Relaxed surfaces of Ba3Bi6CaMg5 (Cm)

Miller indices refer to the conventional cell with roughly a = 26.0 Å, b = 4.9 Å, c = 8.4 Å, beta = 90.3°. A slab's termination, or an adsorbate's site, needn't be the most stable one. Unless it was free, the lattice is the bulk crystal's, which may come from another functional.

A (31-2) slab (12 Ba, 24 Bi, 4 Ca and 20 Mg atoms), relaxed in r2SCAN with the first 15 atoms held:
60
Lattice="12.7764 0 0 -5.5752 13.7971 0 0 0 27.5715" pbc="T T F"
Bi 7.575 5.946 13.111
Bi 9.497 1.274 13.214
Bi 5.78 10.576 13.178
Mg 5.177 7.77 13.439
Mg 3.344 12.245 13.514
Ba 12.727 0.055 13.696
Ba 9.018 9.206 13.722
Ba 10.943 4.478 13.85
Mg 1.95 6.315 13.919
Ca 4.751 4.401 14.119
Mg 0.184 10.865 14.05
Mg 3.939 1.387 14.197
Bi -0.45 7.874 14.339
Bi 1.503 3.344 14.43
Bi -2.307 12.39 14.371
Ba 5.779 2.509 8.023
Mg 9.419 3.96 8.335
Bi 7.065 5.626 8.329
Bi 5.021 10.175 8.322
Bi 8.774 1.078 8.384
Mg 5.521 12.929 8.476
Mg 7.292 8.547 8.569
Bi 0.717 0.087 9.913
Bi -3.221 9.432 10.111
Bi -1.472 4.859 10.255
Ca 11.014 1.752 10.485
Mg 8.989 6.642 10.524
Mg 7.062 11.046 10.474
Mg 5.609 5.442 10.836
Ba -0.016 8.121 10.816
Ba 1.847 3.495 10.946
Ba -1.829 12.572 10.89
Mg 3.921 9.769 10.955
Mg 7.595 0.255 11.071
Bi 3.21 6.806 11.321
Bi 5.11 2.201 11.38
Ca 8.084 3.427 11.373
Bi 1.428 11.29 11.413
Bi 3.967 6.968 16.067
Bi 2.123 11.679 16.196
Bi 5.767 2.348 16.29
Mg 1.507 8.767 16.394
Ba 9.059 1.207 16.635
Ba 5.362 10.189 16.607
Mg -0.405 13.263 16.554
Ba 7.369 5.647 16.73
Mg -3.708 11.804 16.91
Mg -1.736 7.173 16.961
Mg 0.018 2.445 17.149
Bi 10.528 4.33 17.303
Bi 8.567 8.893 17.308
Bi 6.591 13.361 17.258
Ca 1.361 5.371 17.399
Mg -1.947 9.739 18.748
Bi 0.337 8.029 18.993
Mg 1.401 0.428 19.081
Bi -1.704 12.602 19.188
Ba 4.623 2.208 19.483
Ba 1.375 11.164 19.481
Bi 1.442 3.154 19.633

A (010) slab (15 Ba, 30 Bi, 5 Ca and 25 Mg atoms), relaxed in r2SCAN with the first 15 atoms held:
75
Lattice="8.3449 0 0 -0.2472 25.983 0 0 0 25.4746" pbc="T T F"
Ba 8.27 0.079 12.737
Bi 2.301 2.928 12.737
Bi 5.99 5.822 12.737
Mg 2.986 5.898 12.737
Ba 8.198 8.686 12.737
Bi 2.076 11.466 12.737
Mg 5.12 11.618 12.737
Mg 3.103 14.156 12.737
Bi 6.004 14.381 12.737
Ca 4.347 17.02 12.737
Ba -0.127 17.183 12.737
Bi 1.991 20.217 12.737
Mg 4.998 20.422 12.737
Mg 2.963 23.13 12.737
Bi 5.922 23.151 12.737
Bi 5.922 14.441 7.61
Bi 2.254 19.891 7.657
Bi 5.915 23.113 7.701
Ba 8.328 0.195 7.839
Mg 3.294 5.458 7.944
Bi 2.139 11.544 7.858
Mg 4.998 11.654 7.941
Bi 2.325 2.778 7.958
Bi 6.076 5.845 7.984
Ba 8.239 8.594 7.964
Ba -0.138 17.138 8.005
Ca 4.206 17.019 8.17
Mg 5.061 20.486 8.23
Mg 3.131 22.768 8.231
Mg 3.426 13.867 8.977
Bi 6.174 1.273 10.21
Ba 0.062 4.235 10.221
Bi 2.143 7.207 10.225
Mg 5.166 7.35 10.245
Mg 3.016 10.112 10.243
Ba 8.107 13.005 10.184
Ba 8.082 21.698 10.191
Mg 5.072 24.526 10.201
Mg 3.19 1.197 10.251
Bi 6.052 10.172 10.256
Mg 2.849 19.011 10.321
Bi 1.928 24.424 10.254
Ca 4.585 3.958 10.44
Bi 2.103 15.986 10.408
Bi 5.962 18.706 10.354
Ca 4.585 3.958 15.034
Bi 2.103 15.986 15.067
Bi 5.962 18.706 15.12
Mg 3.19 1.197 15.224
Bi 2.143 7.207 15.249
Mg 5.166 7.35 15.23
Mg 3.016 10.112 15.232
Bi 6.052 10.172 15.219
Mg 2.849 19.011 15.153
Bi 1.928 24.424 15.221
Bi 6.174 1.273 15.264
Ba 0.062 4.235 15.254
Ba 8.107 13.005 15.29
Ba 8.082 21.698 15.283
Mg 5.072 24.526 15.274
Mg 3.426 13.867 16.498
Mg 5.061 20.486 17.245
Mg 3.131 22.768 17.244
Ca 4.206 17.019 17.305
Bi 2.325 2.778 17.516
Mg 3.294 5.458 17.531
Bi 6.076 5.845 17.49
Ba 8.239 8.594 17.511
Mg 4.998 11.654 17.534
Ba -0.138 17.138 17.469
Ba 8.328 0.195 17.635
Bi 2.139 11.544 17.617
Bi 2.254 19.891 17.817
Bi 5.915 23.113 17.774
Bi 5.922 14.441 17.865

A (31-2) slab (12 Ba, 24 Bi, 4 Ca and 20 Mg atoms), relaxed in r2SCAN with the first 15 atoms held:
60
Lattice="12.7764 0 0 -5.5752 13.7971 0 0 0 27.7259" pbc="T T F"
Bi 0.249 8.073 13.266
Bi -1.546 12.704 13.332
Bi 2.171 3.402 13.369
Mg -2.149 9.898 13.593
Mg 1.593 0.576 13.669
Ba 5.401 2.183 13.85
Ba 1.692 11.333 13.876
Ba 3.617 6.605 14.004
Mg 7.401 8.443 14.073
Mg 5.635 12.993 14.204
Ca -2.575 6.529 14.274
Mg 9.389 3.514 14.351
Bi 8.719 0.72 14.525
Bi 5 10.002 14.493
Bi 6.953 5.472 14.585
Mg 2.332 6.849 7.505
Ba -1.578 4.882 8.213
Ba -5.219 13.771 8.272
Ca 4.1 4.403 8.54
Bi -0.295 7.932 8.536
Bi -2.181 12.81 8.743
Bi 1.226 3.17 8.793
Mg -0.253 10.751 8.995
Bi 2.236 11.666 10.224
Bi 5.974 2.481 10.286
Bi 3.981 7.015 10.356
Mg 3.128 1.753 10.582
Mg 1.693 8.83 10.647
Mg -0.095 13.395 10.703
Ba 5.37 10.152 11.042
Ba 9.073 1.069 11.098
Ca 1.133 5.577 11.125
Mg -1.656 7.587 11.06
Ba 7.179 5.702 11.175
Mg -3.401 11.817 11.173
Mg 0.018 2.532 11.497
Bi 8.655 8.938 11.47
Bi 10.527 4.448 11.568
Bi 6.797 13.43 11.572
Bi -3.32 9.153 16.18
Bi 0.365 0.029 16.335
Mg 6.974 10.917 16.548
Bi 10.837 4.477 16.763
Ba -1.915 12.363 16.805
Mg 10.539 1.519 16.851
Ba 1.771 3.313 16.879
Ba 0.055 7.694 17.044
Mg 3.744 9.251 17.115
Mg 7.398 0.012 17.15
Mg 5.761 4.555 17.155
Ca 6.831 7.574 17.375
Bi 1.24 10.917 17.425
Bi 4.981 1.756 17.541
Bi 3.399 6.378 17.535
Bi 8.499 5.194 18.721
Mg 7.38 2.612 18.949
Mg 3.506 11.713 18.95
Bi 5.845 10.066 19.128
Bi 9.365 0.696 19.413
Ba 6.841 13.227 19.668

A (11-1) slab (9 Ba, 18 Bi, 3 Ca and 15 Mg atoms), relaxed in r2SCAN with the first 20 atoms held:
45
Lattice="9.6456 0 0 -1.3199 13.1492 0 0 0 28.3052" pbc="T T F"
Bi -0.63 12.136 12.035
Mg 1.578 1.723 12.128
Mg 3.218 8.061 12.1
Bi 4.017 10.829 12.136
Ca 2.654 4.649 12.302
Ba 7.155 0.719 12.727
Mg 0.157 6.705 13.345
Bi 4.088 2.17 13.531
Bi 9.21 3.718 13.464
Mg 2.003 12.522 13.519
Ba 6.004 5.11 14.195
Bi 2.756 6.862 14.846
Bi 7.837 8.272 14.776
Mg -0.969 11.225 14.808
Ba 4.667 9.863 15.497
Mg 0.792 8.707 16.235
Bi 6.59 12.782 16.17
Mg 8.798 2.369 16.263
Bi 1.591 11.475 16.27
Ca 0.229 5.296 16.437
Bi 1.974 11.435 7.752
Mg 4.005 1.032 8.035
Ba 0.385 0.002 8.661
Bi 6.835 1.331 8.896
Bi 2.011 3.038 9.22
Mg 2.782 5.92 9.294
Mg 4.15 11.992 9.509
Ba 8.561 4.546 10.031
Ca 4.885 3.046 10.507
Bi 0.719 7.568 10.494
Mg 1.465 10.556 10.513
Bi 5.243 6.203 10.71
Ba 7.196 9.119 11.474
Ba 4.722 1.431 16.912
Bi 6.775 4.267 17.443
Mg 7.319 7.142 17.614
Bi 1.663 2.811 17.688
Mg 0.94 0.033 17.903
Ba 3.636 5.69 18.354
Mg 6.62 11.46 18.71
Bi 0.437 7.376 18.833
Bi 5.343 8.849 18.959
Ba 2.081 10.317 19.586
Mg 8.141 9.207 19.898
Bi -0.903 11.938 20.5

A (401) slab (9 Ba, 18 Bi, 3 Ca and 15 Mg atoms), relaxed in r2SCAN with the first 17 atoms held:
45
Lattice="4.8373 0 0 2.4187 21.2478 0 0 0 30.3322" pbc="T T F"
Mg 4.837 3.551 12.228
Mg 4.837 0.403 13.002
Bi 4.837 14.387 13.276
Ba 2.419 17.245 13.423
Bi 4.837 19.84 13.832
Mg 2.419 12.717 14.017
Mg 2.419 9.45 14.916
Bi 4.837 2.561 14.954
Ba 2.419 5.058 15.227
Bi 4.837 7.839 15.349
Ca 2.419 20.884 16.029
Mg 4.837 18.566 16.601
Bi 2.419 11.778 16.742
Ba 4.837 14.383 16.892
Bi 2.419 17.066 17.119
Mg 4.837 10.154 17.33
Mg 4.837 7.007 18.105
Mg 2.419 14.965 8.114
Bi 4.837 7.928 8.206
Ba 2.419 10.489 8.336
Bi 4.837 13.189 8.643
Mg 2.419 6.627 8.939
Bi 2.419 17.17 9.861
Ba 4.837 19.584 10.079
Bi 4.837 1.121 10.197
Mg 2.419 2.591 10.306
Ca 2.419 14.266 11.017
Mg 4.837 11.96 11.447
Bi 2.419 5.157 11.551
Ba 4.837 7.813 11.772
Bi 2.419 10.486 12.038
Ba 4.837 2.543 18.443
Bi 4.837 20.978 18.425
Bi 2.419 5.265 18.952
Mg 2.419 19.267 19.159
Mg 2.419 15.876 19.91
Bi 4.837 9.063 20.103
Ba 2.419 11.55 20.294
Bi 4.837 14.342 20.54
Ca 4.837 6.097 21.111
Mg 2.419 3.493 21.195
Mg 4.837 16.865 21.807
Bi 2.419 18.398 21.951
Ba 4.837 21.051 21.982
Bi 4.837 2.658 22.312
